Relaxed crystal structures

BaTiF5 (P212121), relaxed in r2SCAN:
{"group": "P2_12_12_1", "cell": {"a": 14.284, "b": 5.664, "c": 5.064}, "sites": [["Ba", "4a", 0.4113, 0.6032, 0.0253], ["Ti", "4a", 0.335, 0.1165, 0.4387], ["F", "4a", 0.2433, 0.1258, 0.7426], ["F", "4a", 0.4227, 0.3456, 0.595], ["F", "4a", 0.4261, 0.1147, 0.1425], ["F", "4a", 0.2639, 0.3583, 0.2769], ["F", "4a", 0.4104, 0.8655, 0.5778]]}

BaAlF5 (Cmcm), relaxed in r2SCAN:
{"group": "Cmcm", "cell": {"a": 5.583, "b": 10.299, "c": 7.12}, "sites": [["Ba", "4c", 0, 0.3124, 0.25], ["Al", "4a", 0, 0, 0], ["F", "4c", 0, -0.0547, 0.25], ["F", "16h", 0.2243, 0.118, 0.0481]]}

BaAlF5 (Pnma), relaxed in r2SCAN:
{"group": "Pbnm", "cell": {"a": 5.703, "b": 10.142, "c": 7.14}, "sites": [["Ba", "4c", 0.9684, 0.3473, 0.25], ["Al", "4a", 0, 0, 0], ["F", "4c", 0.0486, 0.9563, 0.25], ["F", "8d", 0.136, 0.1571, 0.0314], ["F", "8d", 0.72, 0.0669, 0.0534]]}
